Relaxed crystal structures

Al11O15N (P1), relaxed in r2SCAN+rVV10:
{"group": "P1", "cell": {"a": 5.571, "b": 5.634, "c": 7.858, "alpha": 89.84, "beta": 88.81, "gamma": 89.77}, "sites": [["Al", "1a", 0, 0, 0], ["Al", "1a", 0.001, 0.4875, 0.0003], ["Al", "1a", 0.015, 0.2453, 0.6167], ["Al", "1a", 0.0314, 0.7395, 0.3555], ["Al", "1a", 0.2671, 0.242, 0.2381], ["Al", "1a", 0.2724, 0.7496, 0.7371], ["Al", "1a", 0.5011, 0.745, 0.1188], ["Al", "1a", 0.5197, 0.236, 0.8569], ["Al", "1a", 0.5349, 0.0019, 0.4841], ["Al", "1a", 0.5334, 0.4882, 0.474], ["Al", "1a", 0.76, 0.7497, 0.7379], ["O", "1a", 0.0166, 0.9745, 0.7453], ["O", "1a", 0.0174, 0.5155, 0.746], ["O", "1a", 0.0348, 0.4865, 0.2282], ["O", "1a", 0.0363, 0.9954, 0.2285], ["O", "1a", 0.242, 0.7403, 0.9781], ["O", "1a", 0.2483, 0.2436, 0.9926], ["O", "1a", 0.2819, 0.2465, 0.4817], ["O", "1a", 0.2836, 0.7342, 0.4966], ["O", "1a", 0.4978, 0.4884, 0.2446], ["O", "1a", 0.4983, 0.9961, 0.2503], ["O", "1a", 0.5164, 0.5078, 0.7296], ["O", "1a", 0.754, 0.2487, 0.4981], ["O", "1a", 0.7623, 0.7382, 0.4897], ["O", "1a", 0.7757, 0.7423, 0.9851], ["O", "1a", 0.7874, 0.2458, 0.9725], ["N", "1a", 0.5152, 0.9737, 0.7269]]}

MgAl10O16 (R3m), relaxed in r2SCAN+rVV10:
{"group": "R3m", "cell": {"a": 5.651, "c": 27.057}, "sites": [["Mg", "3a", 0, 0, 0.0002], ["Al", "3a", 0, 0, 0.1187], ["Al", "3a", 0, 0, 0.312], ["Al", "3a", 0, 0, 0.4999], ["Al", "3a", 0, 0, 0.6207], ["Al", "9b", 0.1613, 0.8387, 0.8893], ["Al", "9b", 0.168, 0.832, 0.3964], ["O", "3a", 0, 0, 0.1873], ["O", "3a", 0, 0, 0.4342], ["O", "3a", 0, 0, 0.6874], ["O", "3a", 0, 0, 0.9275], ["O", "9b", 0.1542, 0.8458, 0.2674], ["O", "9b", 0.1652, 0.8348, 0.7627], ["O", "9b", 0.1661, 0.8339, 0.5235], ["O", "9b", 0.1869, 0.8131, 0.0214]]}

SrAl4O7 (C2/c), relaxed in r2SCAN+rVV10:
{"group": "C2/c", "cell": {"a": 13.018, "b": 9.006, "c": 5.536, "beta": 106.13}, "sites": [["Sr", "4e", 0, 0.1896, 0.25], ["Al", "8f", 0.1215, 0.4404, 0.7652], ["Al", "8f", 0.1683, 0.087, 0.7938], ["O", "4e", 0, 0.4742, 0.25], ["O", "8f", 0.1187, 0.0385, 0.0454], ["O", "8f", 0.1248, 0.2593, 0.6683], ["O", "8f", 0.1902, 0.4439, 0.0973]]}

Al5O6(BO3) (Cmc21), relaxed in r2SCAN+rVV10:
{"group": "Cmc2_1", "cell": {"a": 5.673, "b": 14.961, "c": 7.688}, "sites": [["Al", "4a", 0, 0.0562, 0], ["Al", "4a", 0, 0.2028, 0.3515], ["Al", "4a", 0, 0.2444, 0.0006], ["Al", "8b", 0.2481, 0.1159, 0.685], ["B", "4a", 0, 0.4848, 0.4624], ["O", "4a", 0, 0.0456, 0.6118], ["O", "4a", 0, 0.1475, 0.1478], ["O", "4a", 0, 0.1697, 0.8165], ["O", "4a", 0, 0.3088, 0.2499], ["O", "4a", 0, 0.4537, 0.0918], ["O", "8b", 0.2105, 0.4525, 0.3978], ["O", "8b", 0.243, 0.1901, 0.4848]]}

Al2O3 (C2/m), relaxed in PBEsol:
{"group": "C2/m", "cell": {"a": 11.812, "b": 2.919, "c": 5.636, "beta": 104.07}, "sites": [["Al", "4i", 0.0909, 0, 0.2964], ["Al", "4i", 0.342, 0, 0.1825], ["O", "4i", 0.1617, 0, 0.6098], ["O", "4i", 0.1733, 0, 0.0659], ["O", "4i", 0.495, 0, 0.7568]]}

ZnAl10O16 (R3m), relaxed in r2SCAN+rVV10:
{"group": "R3m", "cell": {"a": 5.647, "c": 27.056}, "sites": [["Zn", "3a", 0, 0, 0.0002], ["Al", "3a", 0, 0, 0.1186], ["Al", "3a", 0, 0, 0.3117], ["Al", "3a", 0, 0, 0.5001], ["Al", "3a", 0, 0, 0.6213], ["Al", "9b", 0.1616, 0.8384, 0.8894], ["Al", "9b", 0.1686, 0.8314, 0.3968], ["O", "3a", 0, 0, 0.1874], ["O", "3a", 0, 0, 0.4344], ["O", "3a", 0, 0, 0.6879], ["O", "3a", 0, 0, 0.9274], ["O", "9b", 0.1542, 0.8458, 0.2676], ["O", "9b", 0.1649, 0.8351, 0.7631], ["O", "9b", 0.1662, 0.8338, 0.5236], ["O", "9b", 0.1874, 0.8126, 0.0217]]}

CaAl2O4 (Pnma), relaxed in r2SCAN+rVV10:
{"group": "Pnma", "cell": {"a": 8.885, "b": 2.862, "c": 10.291}, "sites": [["Ca", "4c", 0.2421, 0.25, 0.156], ["Al", "4c", 0.0618, 0.25, 0.3891], ["Al", "4c", 0.0815, 0.25, 0.8972], ["O", "4c", 0.0776, 0.25, 0.572], ["O", "4c", 0.2965, 0.25, 0.8465], ["O", "4c", 0.3855, 0.25, 0.5196], ["O", "4c", 0.4741, 0.25, 0.2844]]}

Al3O3N (R-3m), relaxed in r2SCAN+rVV10:
{"group": "R-3m", "cell": {"a": 5.609, "c": 13.934}, "sites": [["Al", "3a", 0, 0, 0], ["Al", "6c", 0, 0, 0.3677], ["Al", "9d", 0.5, 0, 0.5], ["O", "18h", 0.1579, 0.8421, 0.0827], ["N", "6c", 0, 0, 0.2377]]}

BeAl2O4 (Pnma), relaxed in r2SCAN+rVV10:
{"group": "Pnma", "cell": {"a": 9.386, "b": 5.464, "c": 4.417}, "sites": [["Be", "4c", 0.0927, 0.25, 0.4328], ["Al", "4a", 0, 0, 0], ["Al", "4c", 0.2726, 0.25, 0.9947], ["O", "4c", 0.0903, 0.25, 0.7866], ["O", "4c", 0.4332, 0.25, 0.241], ["O", "8d", 0.1634, 0.0155, 0.2566]]}
